Relaxed structures: I4/mcm Fe2B(101) on P6/mmm NbAu2(11-20)

4 cells of Fe2B(101) on 3 of NbAu2(11-20), with [11-1] along [0001]; the film is strained by +3.2% and −4.7% in the plane and +0.8% along its normal. The learned potential PET-MAD placed the film on the substrate, for up to three pairs of terminations. DFT then relaxed up to 6 Å on each side of the interface, with the rest of the substrate held and the rest of the film rigid, and the same atoms of each slab alone.

The interface (30 Au, 28 B, 56 Fe and 15 Nb atoms), relaxed in r2SCAN+rVV10:
129
Lattice="-8.2005 0 0 -2.7335 -8.0547 0 0 0 35.84" pbc="T T F"
Au -9.563 -5.466 6.998
Au -6.829 -5.466 6.998
Au -4.096 -5.466 6.998
Au -6.835 -2.587 7.001
Au -4.101 -2.587 7.001
Au -1.368 -2.587 7.001
Nb -8.199 -8.051 7.331
Nb -5.465 -8.051 7.331
Nb -2.732 -8.051 7.331
Nb -8.204 -4.026 9.363
Nb -5.47 -4.026 9.363
Nb -2.737 -4.026 9.363
Au -9.567 -6.696 9.47
Au -6.834 -6.696 9.47
Au -4.1 -6.696 9.47
Au -6.836 -1.357 9.472
Au -4.102 -1.357 9.472
Au -1.369 -1.357 9.472
Au -9.567 -5.37 11.769
Au -6.834 -5.37 11.769
Au -4.1 -5.37 11.769
Au -6.834 -2.685 11.769
Au -4.1 -2.685 11.769
Au -1.367 -2.685 11.769
Nb -5.467 0 11.769
Nb -2.733 0 11.769
Nb 0 0 11.769
Au -4.136 -6.792 13.975
Au -6.896 -6.745 14.047
Nb -2.732 -4.038 14.02
Au -9.614 -6.808 14.061
Nb -5.497 -3.994 14.11
Au -1.381 -1.398 14.098
Nb -8.229 -4.056 14.154
Au -6.858 -1.434 14.197
Au -4.128 -1.402 14.16
Au -4.083 -5.358 16.168
Nb -5.514 -7.904 16.282
Au -9.605 -5.429 16.346
Au -6.822 -5.354 16.368
Au -1.386 -2.645 16.466
Nb -2.903 -8.003 16.633
Au -4.089 -2.621 16.608
Au -6.869 -2.618 16.662
Nb -8.14 -7.97 16.823
B -4.512 -7.081 18.523
Fe -8.347 -4.801 18.465
Fe -4.39 -4.8 18.501
Fe -2.947 -0.914 18.468
Fe -7.056 -0.801 18.56
B -8.648 -7.019 18.849
Fe -6.538 -6.497 18.791
Fe -2.438 -6.407 18.761
B -3.21 -2.984 18.858
B -7.29 -2.927 18.876
Fe -5.207 -2.362 18.991
Fe -1.1 -2.403 19.023
Fe -0.821 -0.253 20.027
Fe -6.32 -4.332 20.08
Fe -2.213 -4.333 20.061
Fe -4.91 -0.276 20.083
B -5.557 -7.738 20.187
B -9.666 -7.699 20.267
B -8.31 -3.708 20.309
B -4.227 -3.718 20.319
Fe -8.543 -5.872 20.607
Fe -4.451 -5.931 20.565
Fe -7.191 -1.856 20.693
Fe -3.09 -1.859 20.664
Fe -6.554 -6.504 21.679
Fe -2.466 -6.485 21.688
Fe -5.208 -2.465 21.71
Fe -1.11 -2.467 21.71
B -9.53 -4.633 22.021
B -5.411 -4.636 21.993
B -8.194 -0.601 22.033
B -4.095 -0.624 22.059
Fe -7.429 -4.068 22.245
Fe -3.329 -4.064 22.244
Fe -6.081 -0.031 22.23
Fe -1.982 -0.035 22.209
Fe -8.576 -5.978 23.335
Fe -4.479 -5.979 23.331
Fe -7.214 -1.943 23.352
Fe -3.112 -1.949 23.353
B -6.511 -5.441 23.602
B -2.41 -5.441 23.602
B -5.144 -1.414 23.602
B -1.044 -1.414 23.602
Fe -6.699 -7.592 23.874
Fe -2.599 -7.592 23.874
Fe -5.332 -3.564 23.874
Fe -1.232 -3.564 23.874
Fe -7.44 -4.114 24.968
Fe -3.34 -4.114 24.968
Fe -6.073 -0.087 24.968
Fe -1.973 -0.087 24.968
B -7.628 -6.265 25.24
B -3.528 -6.265 25.24
B -6.262 -2.237 25.24
B -2.161 -2.237 25.24
Fe -9.637 -5.733 25.512
Fe -5.537 -5.733 25.512
Fe -8.27 -1.706 25.512
Fe -4.17 -1.706 25.512
Fe -6.737 -7.62 26.606
Fe -2.637 -7.62 26.606
Fe -5.37 -3.592 26.606
Fe -1.27 -3.592 26.606
B -8.746 -7.088 26.878
B -4.646 -7.088 26.878
B -7.379 -3.061 26.878
B -3.279 -3.061 26.878
Fe -7.568 -5.211 27.15
Fe -3.467 -5.211 27.15
Fe -6.201 -1.184 27.15
Fe -2.101 -1.184 27.15
Fe -9.675 -5.761 28.244
Fe -5.575 -5.761 28.244
Fe -8.309 -1.734 28.244
Fe -4.208 -1.734 28.244
B -9.864 -7.912 28.516
B -5.763 -7.912 28.516
B -8.497 -3.884 28.516
B -4.397 -3.884 28.516
Fe -7.772 -7.38 28.788
Fe -3.672 -7.38 28.788
Fe -6.405 -3.352 28.788
Fe -2.305 -3.352 28.788

The strained slab of I4/mcm Fe2B(101) alone (28 B and 56 Fe atoms), relaxed in r2SCAN+rVV10:
84
Lattice="-8.2005 0 0 -2.7335 -8.0547 0 0 0 24" pbc="T T F"
Fe -8.498 -4.831 6.87
Fe -4.398 -4.831 6.87
Fe -7.131 -0.804 6.87
Fe -3.031 -0.804 6.87
B -8.708 -6.978 7.22
B -4.608 -6.978 7.22
B -7.341 -2.95 7.22
B -3.241 -2.95 7.22
Fe -6.58 -6.413 7.341
Fe -2.479 -6.413 7.341
Fe -5.213 -2.386 7.341
Fe -1.113 -2.386 7.341
Fe -6.339 -4.281 8.427
Fe -2.239 -4.281 8.427
Fe -4.972 -0.254 8.427
Fe -0.872 -0.254 8.427
B -9.717 -7.699 8.689
B -5.617 -7.699 8.689
B -8.351 -3.672 8.689
B -4.25 -3.672 8.689
Fe -8.573 -5.844 9.028
Fe -4.473 -5.844 9.028
Fe -7.207 -1.817 9.028
Fe -3.107 -1.817 9.028
Fe -6.593 -6.434 10.104
Fe -2.493 -6.434 10.104
Fe -5.226 -2.407 10.104
Fe -1.126 -2.407 10.104
B -9.559 -4.575 10.409
B -5.459 -4.575 10.409
B -8.192 -0.547 10.409
B -4.092 -0.547 10.409
Fe -8.824 -8.039 10.626
Fe -4.724 -8.039 10.626
Fe -7.457 -4.012 10.626
Fe -3.357 -4.012 10.626
Fe -8.607 -5.918 11.741
Fe -4.507 -5.918 11.741
Fe -7.241 -1.891 11.741
Fe -3.14 -1.891 11.741
B -6.535 -5.383 12
B -2.435 -5.383 12
B -5.169 -1.355 12
B -1.068 -1.355 12
Fe -6.724 -7.533 12.272
Fe -2.623 -7.533 12.272
Fe -5.357 -3.506 12.272
Fe -1.257 -3.506 12.272
Fe -7.464 -4.056 13.366
Fe -3.364 -4.056 13.366
Fe -6.098 -0.028 13.366
Fe -1.998 -0.028 13.366
B -7.653 -6.206 13.638
B -3.553 -6.206 13.638
B -6.286 -2.179 13.638
B -2.186 -2.179 13.638
Fe -9.662 -5.674 13.91
Fe -5.561 -5.674 13.91
Fe -8.295 -1.647 13.91
Fe -4.195 -1.647 13.91
Fe -6.762 -7.561 15.004
Fe -2.662 -7.561 15.004
Fe -5.395 -3.534 15.004
Fe -1.295 -3.534 15.004
B -8.771 -7.029 15.276
B -4.67 -7.029 15.276
B -7.404 -3.002 15.276
B -3.304 -3.002 15.276
Fe -7.592 -5.152 15.547
Fe -3.492 -5.152 15.547
Fe -6.226 -1.125 15.547
Fe -2.125 -1.125 15.547
Fe -9.7 -5.702 16.642
Fe -5.6 -5.702 16.642
Fe -8.333 -1.675 16.642
Fe -4.233 -1.675 16.642
B -9.888 -7.853 16.913
B -5.788 -7.853 16.913
B -8.522 -3.825 16.913
B -4.421 -3.825 16.913
Fe -7.797 -7.321 17.185
Fe -3.697 -7.321 17.185
Fe -6.43 -3.294 17.185
Fe -2.33 -3.294 17.185
